Relaxed structures: P-31m Ta2N(0001) on Fd-3m PrMg2(111)

4 cells of Ta2N(0001) on 3 of PrMg2(111), with [2-1-10] along [1-21]; the film is strained by +0.8% and +0.8% in the plane and −0.8% along its normal. The learned potential PET-MAD placed the film on the substrate, for up to three pairs of terminations. DFT then relaxed up to 6 Å on each side of the interface, with the rest of the substrate held and the rest of the film rigid, and the same atoms of each slab alone.

The interface (36 Mg, 36 N, 18 Pr and 72 Ta atoms), relaxed in r2SCAN+rVV10:
162
Lattice="0 10.6418 0 -9.2161 -5.3209 0 0 0 40.32" pbc="T T F"
Pr -3.081 1.764 6.573
Pr -6.153 7.085 6.573
Pr -0.009 7.085 6.573
Mg -6.151 -0.005 6.908
Mg -3.079 5.316 6.908
Mg -0.007 10.637 6.908
Pr -9.214 -1.773 7.676
Pr -3.07 -1.773 7.676
Pr -6.142 3.548 7.676
Mg -7.681 -4.435 9.523
Mg -6.143 -1.775 9.523
Mg -7.683 0.883 9.529
Mg -4.609 0.886 9.523
Mg -1.539 0.883 9.529
Mg -9.215 3.546 9.523
Mg -3.071 3.546 9.523
Mg -4.611 6.204 9.529
Mg -1.537 6.207 9.523
Pr -3.072 -1.774 11.421
Pr -6.144 3.547 11.421
Pr 0 3.547 11.421
Mg -6.144 -3.547 12.048
Mg -3.072 1.774 12.048
Mg 0 7.095 12.048
Pr -6.144 0 12.675
Pr 0 0 12.675
Pr -3.072 5.321 12.675
Mg -7.68 -2.66 14.556
Mg -4.608 -2.66 14.556
Mg -3.072 0 14.556
Mg -7.68 2.661 14.556
Mg -4.608 2.66 14.556
Mg -1.536 2.661 14.556
Mg -6.144 5.321 14.556
Mg 0 5.321 14.556
Mg -1.536 7.981 14.556
Pr -9.213 5.317 16.302
Pr -3.067 5.319 16.302
Pr -6.14 -0.003 16.434
Mg -0.031 3.535 16.971
Mg -6.149 3.58 16.971
Mg -3.058 8.86 16.974
Pr -6.139 -3.469 18.517
Pr -9.139 1.728 18.508
Pr -3.138 1.728 18.517
Mg -0.011 1.72 19.335
Mg -1.584 4.449 19.339
Mg -7.718 4.466 19.339
Mg -4.568 4.468 19.335
Mg -3.056 7.039 19.335
Mg -1.481 9.767 19.335
Mg -7.664 -0.885 19.358
Mg -4.62 -0.881 19.356
Mg -6.139 1.757 19.358
N -7.699 -2.696 20.534
N -3.032 -0.005 20.534
N -7.695 2.688 20.537
N -4.588 2.693 20.534
N -0.032 5.318 20.537
N -4.585 7.947 20.534
N -3.072 5.319 20.661
N 0 10.641 20.661
Ta -6.14 -1.827 21.72
Ta -7.718 0.907 21.719
Ta -4.561 0.908 21.719
Ta -7.702 -4.414 21.783
Ta -9.195 -1.767 21.768
Ta -3.088 -1.766 21.763
Ta -1.545 0.855 21.785
Ta -9.183 3.548 21.781
Ta -6.14 3.523 21.768
Ta -3.102 3.554 21.783
Ta -4.587 6.229 21.784
Ta -1.522 6.176 21.781
N -6.14 -0.004 22.936
N -1.537 2.657 22.986
N -6.143 5.322 22.986
N -1.53 7.976 22.985
Ta -7.683 -0.892 24.127
Ta -4.604 -0.89 24.132
Ta -6.141 1.777 24.127
Ta -9.213 -3.553 24.158
Ta -6.144 -3.529 24.152
Ta -1.534 -0.882 24.152
Ta -9.196 1.761 24.154
Ta -3.088 1.763 24.153
Ta -7.688 4.43 24.153
Ta -4.602 4.433 24.158
Ta -1.537 4.441 24.153
Ta -3.076 7.088 24.152
N -7.675 -2.656 25.393
N -4.604 -2.659 25.391
N -9.206 -0.008 25.392
N -3.073 -0.005 25.391
N -7.67 2.655 25.392
N -4.61 2.652 25.393
N -9.213 5.315 25.396
N -3.067 5.319 25.396
Ta -9.21 -1.776 26.644
Ta -6.14 -1.778 26.642
Ta -7.676 0.884 26.642
Ta -4.602 0.884 26.644
Ta -1.532 0.882 26.642
Ta -9.21 3.545 26.644
Ta -6.14 3.543 26.642
Ta -3.068 3.544 26.642
Ta -7.676 6.205 26.642
Ta -4.602 6.205 26.644
Ta -1.532 6.203 26.642
Ta -3.068 8.865 26.642
N -6.139 -0.004 27.847
N -1.532 2.657 27.847
N -6.139 5.317 27.847
N -1.532 7.978 27.847
Ta -9.211 -3.55 29.053
Ta -7.679 -0.889 29.052
Ta -4.603 -0.89 29.053
Ta -9.211 1.771 29.053
Ta -6.14 1.773 29.053
Ta -3.071 1.771 29.052
Ta -7.679 4.432 29.052
Ta -4.603 4.431 29.053
Ta -1.532 4.434 29.053
Ta -6.14 7.094 29.053
Ta -3.071 7.092 29.052
Ta -1.532 9.755 29.053
N -7.676 -2.661 30.287
N -9.213 -0.002 30.286
N -3.068 -0.001 30.287
N -7.676 2.659 30.287
N -4.605 2.659 30.286
N -9.213 5.319 30.286
N -3.068 5.32 30.287
N -4.605 7.979 30.286
Ta -9.212 -1.776 31.519
Ta -6.141 -1.777 31.517
Ta -7.674 0.882 31.515
Ta -4.604 0.884 31.519
Ta -1.534 0.883 31.517
Ta -9.212 3.545 31.519
Ta -6.141 3.544 31.517
Ta -3.066 3.542 31.515
Ta -7.674 6.203 31.515
Ta -4.604 6.205 31.519
Ta -1.534 6.204 31.517
Ta -3.066 8.863 31.515
N -6.137 0 32.711
N -1.529 2.661 32.711
N -6.137 5.321 32.711
N -1.529 7.982 32.711
Ta -9.146 -3.577 33.846
Ta -6.137 -3.475 33.841
Ta -7.721 -0.913 33.849
Ta -4.538 -0.917 33.846
Ta -1.529 -0.815 33.841
Ta -9.146 1.744 33.846
Ta -3.113 1.748 33.849
Ta -6.137 1.846 33.841
Ta -7.721 4.408 33.849
Ta -4.538 4.404 33.846
Ta -1.529 4.506 33.841
Ta -3.113 7.069 33.849

The strained slab of P-31m Ta2N(0001) alone (36 N and 72 Ta atoms), relaxed in r2SCAN+rVV10:
108
Lattice="0 10.6418 0 -9.2161 -5.3209 0 0 0 26.88" pbc="T T F"
N -7.683 -2.665 6.906
N -4.61 -2.662 6.905
N -3.075 -0.004 6.906
N -0.002 -0.002 6.905
N -7.683 2.656 6.906
N -4.61 2.659 6.905
N -3.075 5.316 6.906
N -0.002 5.319 6.905
Ta -7.724 -4.413 7.816
Ta -9.175 -1.751 7.816
Ta -6.147 -1.826 7.816
Ta -3.116 -1.753 7.816
Ta -1.539 0.834 7.816
Ta -7.724 0.907 7.816
Ta -4.567 0.91 7.816
Ta -6.147 3.495 7.816
Ta -9.175 3.57 7.816
Ta -3.116 3.568 7.816
Ta -4.567 6.231 7.816
Ta -1.539 6.155 7.816
N -6.146 -0.003 9.066
N -1.538 2.657 9.066
N -6.146 5.318 9.066
N -1.538 7.978 9.066
Ta -9.213 -3.553 10.234
Ta -6.146 -3.54 10.233
Ta -7.691 -0.895 10.233
Ta -4.605 -0.893 10.234
Ta -1.538 -0.879 10.233
Ta -9.213 1.768 10.234
Ta -6.146 1.781 10.233
Ta -3.083 1.766 10.233
Ta -7.691 4.426 10.233
Ta -4.605 4.428 10.234
Ta -1.538 4.442 10.233
Ta -3.083 7.087 10.233
N -7.68 -2.664 11.485
N -3.072 -0.004 11.485
N -7.68 2.656 11.485
N -4.608 2.655 11.485
N -3.072 5.317 11.485
N 0 5.316 11.485
N -4.608 7.976 11.485
N 0 10.637 11.485
Ta -9.212 -1.778 12.734
Ta -6.142 -1.78 12.731
Ta -7.678 0.882 12.731
Ta -4.604 0.882 12.734
Ta -1.534 0.88 12.731
Ta -9.212 3.543 12.734
Ta -6.142 3.541 12.731
Ta -3.07 3.542 12.731
Ta -7.678 6.203 12.731
Ta -4.604 6.203 12.734
Ta -1.534 6.201 12.731
Ta -3.07 8.863 12.731
N -6.142 -0.006 13.937
N -1.534 2.655 13.937
N -6.142 5.315 13.937
N -1.534 7.976 13.937
Ta -9.213 -3.552 15.143
Ta -7.681 -0.891 15.142
Ta -4.605 -0.892 15.143
Ta -9.213 1.769 15.143
Ta -6.142 1.771 15.142
Ta -3.073 1.769 15.142
Ta -7.681 4.43 15.142
Ta -4.605 4.429 15.143
Ta -1.534 4.432 15.142
Ta -6.142 7.092 15.142
Ta -3.073 7.09 15.142
Ta -1.534 9.753 15.142
N -7.678 -2.663 16.376
N -9.215 -0.004 16.376
N -3.07 -0.003 16.376
N -7.678 2.658 16.376
N -4.607 2.657 16.376
N -9.215 5.317 16.376
N -3.07 5.318 16.376
N -4.607 7.978 16.376
Ta -9.214 -1.778 17.608
Ta -6.144 -1.779 17.606
Ta -7.676 0.88 17.604
Ta -4.606 0.882 17.608
Ta -1.536 0.881 17.606
Ta -9.214 3.543 17.608
Ta -6.144 3.542 17.606
Ta -3.068 3.54 17.604
Ta -7.676 6.201 17.604
Ta -4.606 6.203 17.608
Ta -1.536 6.202 17.606
Ta -3.068 8.861 17.604
N -6.139 -0.002 18.801
N -1.531 2.659 18.801
N -6.139 5.319 18.801
N -1.531 7.98 18.801
Ta -9.148 -3.579 19.936
Ta -6.139 -3.477 19.931
Ta -7.723 -0.915 19.939
Ta -4.54 -0.919 19.936
Ta -1.531 -0.817 19.931
Ta -9.148 1.742 19.936
Ta -3.115 1.746 19.939
Ta -6.139 1.844 19.931
Ta -7.723 4.406 19.939
Ta -4.54 4.402 19.936
Ta -1.531 4.504 19.931
Ta -3.115 7.067 19.939

The interface (36 Mg, 36 N, 18 Pr and 72 Ta atoms), relaxed in r2SCAN+rVV10:
162
Lattice="0 10.6418 0 -9.2161 -5.3209 0 0 0 43.2" pbc="T T F"
Pr -3.081 1.764 7.502
Pr -6.153 7.085 7.502
Pr -0.009 7.085 7.502
Mg -6.151 -0.005 7.837
Mg -3.079 5.316 7.837
Mg -0.007 10.637 7.837
Pr -9.214 -1.773 8.604
Pr -3.07 -1.773 8.604
Pr -6.142 3.548 8.604
Mg -7.681 -4.435 10.452
Mg -6.143 -1.775 10.452
Mg -7.683 0.883 10.457
Mg -4.609 0.886 10.452
Mg -1.539 0.883 10.457
Mg -9.215 3.546 10.452
Mg -3.071 3.546 10.452
Mg -4.611 6.204 10.457
Mg -1.537 6.207 10.452
Pr -3.072 -1.774 12.35
Pr -6.144 3.547 12.35
Pr 0 3.547 12.35
Mg -6.144 -3.547 12.977
Mg -3.072 1.774 12.977
Mg 0 7.095 12.977
Pr -6.144 0 13.604
Pr 0 0 13.604
Pr -3.072 5.321 13.604
Mg -7.68 -2.66 15.485
Mg -4.608 -2.66 15.485
Mg -3.072 0 15.485
Mg -7.68 2.661 15.485
Mg -4.608 2.66 15.485
Mg -1.536 2.661 15.485
Mg -6.144 5.321 15.485
Mg 0 5.321 15.485
Mg -1.536 7.981 15.485
Pr -6.128 -0.001 17.282
Pr -0.001 0.001 17.278
Pr -3.063 5.307 17.281
Mg -3.073 -1.765 17.923
Mg -6.131 3.54 17.927
Mg -0.008 3.544 17.923
Pr -9.2 1.764 18.761
Pr -6.128 7.087 18.766
Pr -3.053 1.762 19.061
Mg -9.162 -3.587 20.298
Mg -4.657 -0.906 20.297
Mg -6.171 1.729 20.303
Mg -4.581 4.48 20.302
Mg -1.544 4.486 20.297
Mg -1.474 9.727 20.297
Mg -7.656 -0.877 20.353
Mg -7.693 4.442 20.358
Mg -3.065 7.068 20.352
Ta -7.649 -4.354 22.718
Ta -6.093 -1.835 22.702
Ta -3.075 -1.68 22.734
Ta -4.672 0.84 22.714
Ta -1.475 0.85 22.693
Ta -7.716 0.97 22.718
Ta -6.064 3.502 22.727
Ta -0.084 3.502 22.735
Ta -3.064 3.624 22.714
Ta -4.698 6.197 22.715
Ta -1.456 6.194 22.702
Ta -0.054 8.801 22.718
N -7.677 -0.884 23.877
N -3.072 1.773 23.855
N -7.683 4.436 23.88
N -3.073 7.089 23.877
Ta -7.678 -2.645 25.094
Ta -9.207 -0.002 25.092
Ta -6.152 -0.004 25.085
Ta -3.073 0.015 25.092
Ta -7.686 2.678 25.097
Ta -4.602 2.655 25.088
Ta -1.55 2.652 25.092
Ta -6.163 5.315 25.099
Ta -3.075 5.328 25.083
Ta -4.603 7.971 25.092
Ta -1.549 7.97 25.094
Ta 0 10.64 25.08
N -6.146 -3.544 26.321
N -4.613 -0.887 26.319
N -1.537 -0.883 26.318
N -6.145 1.776 26.32
N -0.004 1.771 26.318
N -4.61 4.432 26.319
N -1.541 4.438 26.318
N -0.004 7.093 26.321
Ta -6.145 -1.773 27.561
Ta -3.073 -1.775 27.553
Ta -7.682 0.883 27.553
Ta -4.608 0.889 27.554
Ta -1.535 0.886 27.563
Ta -6.141 3.545 27.564
Ta -3.074 3.544 27.554
Ta -0.001 3.548 27.553
Ta -9.215 3.55 27.553
Ta -7.682 6.205 27.553
Ta -4.606 6.21 27.553
Ta -1.538 6.207 27.56
N -7.684 -0.886 28.758
N -3.076 1.775 28.758
N -7.684 4.435 28.758
N -3.076 7.096 28.758
Ta -7.685 -2.659 29.964
Ta -4.615 -2.657 29.963
Ta -6.148 0.005 29.963
Ta -3.077 0.001 29.964
Ta -0.007 0.003 29.963
Ta -7.685 2.662 29.964
Ta -4.615 2.664 29.963
Ta -1.54 2.666 29.963
Ta -6.148 5.326 29.963
Ta -3.077 5.322 29.964
Ta -0.007 5.324 29.963
Ta -1.54 7.986 29.963
N -6.149 -3.543 31.204
N -4.614 -0.883 31.205
N -1.541 -0.883 31.204
N -6.149 1.778 31.204
N -0.006 1.777 31.205
N -4.614 4.438 31.205
N -1.541 4.438 31.204
N -0.006 7.098 31.205
Ta -7.683 -4.432 32.429
Ta -6.145 -1.772 32.433
Ta -3.075 -1.771 32.429
Ta -7.683 0.889 32.429
Ta -4.615 0.887 32.432
Ta -1.537 0.888 32.433
Ta -6.145 3.549 32.433
Ta -3.075 3.549 32.429
Ta -0.007 3.547 32.432
Ta -4.615 6.208 32.432
Ta -1.537 6.209 32.433
Ta -0.007 8.868 32.432
N -7.691 -0.886 33.613
N -3.083 1.775 33.613
N -7.691 4.435 33.613
N -3.083 7.096 33.613
Ta -7.69 -2.702 34.83
Ta -4.656 -2.632 34.822
Ta -6.119 0.024 34.825
Ta -3.082 -0.041 34.83
Ta -0.048 0.028 34.822
Ta -7.69 2.619 34.83
Ta -4.656 2.689 34.822
Ta -1.511 2.685 34.825
Ta -6.119 5.345 34.825
Ta -3.082 5.28 34.83
Ta -0.048 5.349 34.822
Ta -1.511 8.006 34.825
N -6.149 -3.545 35.751
N -4.62 -0.882 35.751
N -1.541 -0.885 35.751
N -6.149 1.776 35.751
N -0.012 1.779 35.751
N -4.62 4.439 35.751
N -1.541 4.436 35.751
N -0.012 7.1 35.751

The strained slab of P-31m Ta2N(0001) alone (36 N and 72 Ta atoms), relaxed in r2SCAN+rVV10:
108
Lattice="0 10.6418 0 -9.2161 -5.3209 0 0 0 26.88" pbc="T T F"
Ta -7.691 -4.34 6.934
Ta -6.102 -1.802 6.901
Ta -3.083 -1.68 6.934
Ta -4.699 0.842 6.934
Ta -1.494 0.859 6.901
Ta -7.692 0.981 6.934
Ta -6.102 3.52 6.9
Ta -0.091 3.502 6.934
Ta -3.084 3.641 6.935
Ta -4.698 6.163 6.934
Ta -1.493 6.18 6.901
Ta -0.09 8.823 6.934
N -7.683 -0.89 8.039
N -3.075 1.771 8.039
N -7.683 4.431 8.039
N -3.075 7.092 8.039
Ta -7.676 -2.654 9.271
Ta -9.203 -0.013 9.27
Ta -6.152 -0.014 9.271
Ta -3.067 0.007 9.271
Ta -4.594 2.648 9.27
Ta -1.544 2.646 9.271
Ta -7.675 2.667 9.271
Ta -9.203 5.308 9.27
Ta -6.151 5.307 9.271
Ta -3.067 5.327 9.271
Ta -4.595 7.969 9.27
Ta -1.544 7.967 9.271
N -4.609 -0.895 10.499
N -6.141 1.771 10.5
N -0.001 1.765 10.499
N -4.609 4.426 10.499
N -1.533 4.432 10.5
N -6.141 7.092 10.499
N -0.001 7.086 10.499
N -1.533 9.752 10.499
Ta -9.209 -1.779 11.737
Ta -7.677 0.876 11.737
Ta -4.601 0.882 11.737
Ta -9.209 3.542 11.737
Ta -3.069 3.536 11.737
Ta -7.677 6.197 11.737
Ta -4.601 6.203 11.737
Ta -3.069 8.857 11.737
Ta -6.139 -1.782 11.75
Ta -1.531 0.879 11.75
Ta -6.139 3.539 11.75
Ta -1.531 6.2 11.75
N -7.68 -0.892 12.943
N -3.072 1.768 12.943
N -7.68 4.429 12.943
N -3.072 7.089 12.943
Ta -7.68 -2.666 14.149
Ta -6.143 -0.002 14.148
Ta -3.072 -0.005 14.149
Ta -7.68 2.655 14.149
Ta -4.611 2.657 14.148
Ta -1.535 2.659 14.148
Ta -6.143 5.319 14.148
Ta -3.072 5.316 14.149
Ta -0.003 5.317 14.148
Ta -4.611 7.978 14.148
Ta -1.535 7.98 14.148
Ta -0.003 10.638 14.148
N -4.61 -0.89 15.39
N -6.145 1.771 15.39
N -0.002 1.77 15.39
N -4.61 4.431 15.39
N -1.537 4.431 15.39
N -6.145 7.092 15.39
N -0.002 7.091 15.39
N -1.537 9.752 15.39
Ta -6.141 -1.779 16.619
Ta -7.678 0.882 16.615
Ta -4.611 0.88 16.618
Ta -1.533 0.881 16.619
Ta -6.141 3.542 16.619
Ta -3.071 3.543 16.615
Ta -0.003 3.541 16.618
Ta -7.678 6.203 16.615
Ta -4.611 6.201 16.618
Ta -1.533 6.202 16.619
Ta -3.071 8.864 16.615
Ta -0.003 8.861 16.618
N -7.687 -0.893 17.798
N -3.079 1.768 17.798
N -7.687 4.428 17.798
N -3.079 7.089 17.798
Ta -7.686 -2.708 19.016
Ta -4.652 -2.639 19.008
Ta -6.115 0.018 19.011
Ta -3.077 -0.048 19.016
Ta -0.043 0.022 19.008
Ta -7.686 2.612 19.016
Ta -4.652 2.682 19.008
Ta -1.507 2.678 19.011
Ta -6.115 5.339 19.011
Ta -3.077 5.273 19.016
Ta -0.043 5.342 19.008
Ta -1.507 7.999 19.011
N -4.615 -0.888 19.937
N -6.145 1.769 19.936
N -0.007 1.772 19.937
N -4.615 4.433 19.937
N -1.537 4.43 19.936
N -6.145 7.09 19.936
N -0.007 7.093 19.937
N -1.537 9.751 19.936

The strained slab of P-31m Ta2N(0001) alone (36 N and 72 Ta atoms), relaxed in r2SCAN+rVV10:
108
Lattice="0 10.6418 0 -9.2161 -5.3209 0 0 0 28" pbc="T T F"
N -6.14 -0.008 6.984
N -1.532 2.652 6.984
N -6.14 5.312 6.984
N -1.532 7.973 6.984
Ta -6.127 -1.729 7.952
Ta -7.644 0.843 7.957
Ta -4.66 0.877 7.952
Ta -1.519 0.932 7.952
Ta -3.036 3.504 7.956
Ta -0.051 3.537 7.952
Ta -6.128 3.592 7.952
Ta -7.644 6.164 7.957
Ta -4.659 6.198 7.951
Ta -1.52 6.253 7.951
Ta -3.036 8.825 7.957
Ta -0.052 8.858 7.952
N -7.678 -2.662 9.163
N -3.071 -0.001 9.163
N -7.679 2.659 9.163
N -3.071 5.319 9.163
Ta -7.673 -0.883 10.309
Ta -4.612 -0.883 10.309
Ta -6.143 1.768 10.31
Ta -3.065 1.778 10.309
Ta -0.004 1.777 10.309
Ta -7.673 4.438 10.309
Ta -4.612 4.437 10.309
Ta -1.535 4.429 10.31
Ta -6.143 7.089 10.31
Ta -3.065 7.099 10.308
Ta -0.003 7.098 10.309
Ta -1.535 9.75 10.31
N -6.143 -0.002 11.549
N -1.534 2.658 11.549
N -6.142 5.319 11.549
N -1.535 7.979 11.549
N -9.215 -5.321 11.56
N -9.215 0 11.56
N -4.607 2.66 11.56
N -4.606 7.981 11.56
Ta -6.142 -1.774 12.798
Ta -7.68 0.885 12.796
Ta -4.608 0.886 12.796
Ta -1.534 0.886 12.798
Ta -6.142 3.547 12.798
Ta -3.072 3.545 12.796
Ta 0 3.546 12.796
Ta -7.68 6.206 12.796
Ta -4.608 6.207 12.796
Ta -1.534 6.207 12.798
Ta -3.072 8.866 12.796
Ta 0 8.867 12.796
N -7.68 -2.662 14.001
N -3.072 -0.001 14.001
N -7.68 2.659 14.001
N -3.072 5.32 14.001
Ta -7.68 -0.885 15.207
Ta -4.611 -0.887 15.206
Ta -1.535 -0.888 15.208
Ta -6.143 1.773 15.208
Ta -3.072 1.776 15.207
Ta -0.003 1.774 15.206
Ta -7.68 4.436 15.207
Ta -4.611 4.434 15.206
Ta -1.535 4.433 15.208
Ta -6.143 7.094 15.208
Ta -3.072 7.096 15.207
Ta -0.003 7.095 15.206
N -4.608 -2.66 16.443
N -6.145 0.001 16.445
N 0 0 16.443
N -4.608 2.66 16.443
N -1.537 2.662 16.445
N -6.145 5.322 16.445
N 0 5.321 16.443
N -1.537 7.983 16.445
Ta -6.135 -1.773 17.68
Ta -7.684 0.879 17.68
Ta -4.613 0.888 17.68
Ta -1.527 0.887 17.68
Ta -6.135 3.548 17.68
Ta -3.076 3.539 17.68
Ta -0.005 3.548 17.68
Ta -7.684 6.2 17.68
Ta -4.613 6.209 17.68
Ta -1.527 6.208 17.68
Ta -3.076 8.86 17.68
Ta -0.005 8.869 17.68
N -7.677 -2.658 18.848
N -3.069 0.003 18.848
N -7.677 2.663 18.848
N -3.069 5.324 18.848
Ta -4.632 -0.928 20.036
Ta -7.7 -0.834 20.034
Ta -0.024 1.733 20.036
Ta -6.093 1.775 20.039
Ta -3.092 1.827 20.034
Ta -4.632 4.393 20.036
Ta -1.485 4.435 20.039
Ta -7.7 4.487 20.034
Ta -6.093 7.096 20.039
Ta -3.092 7.148 20.034
Ta -0.024 7.054 20.036
Ta -1.485 9.756 20.039
N -9.215 -5.318 20.992
N -4.607 -2.658 20.992
N -9.215 0.003 20.992
N -4.607 2.663 20.992
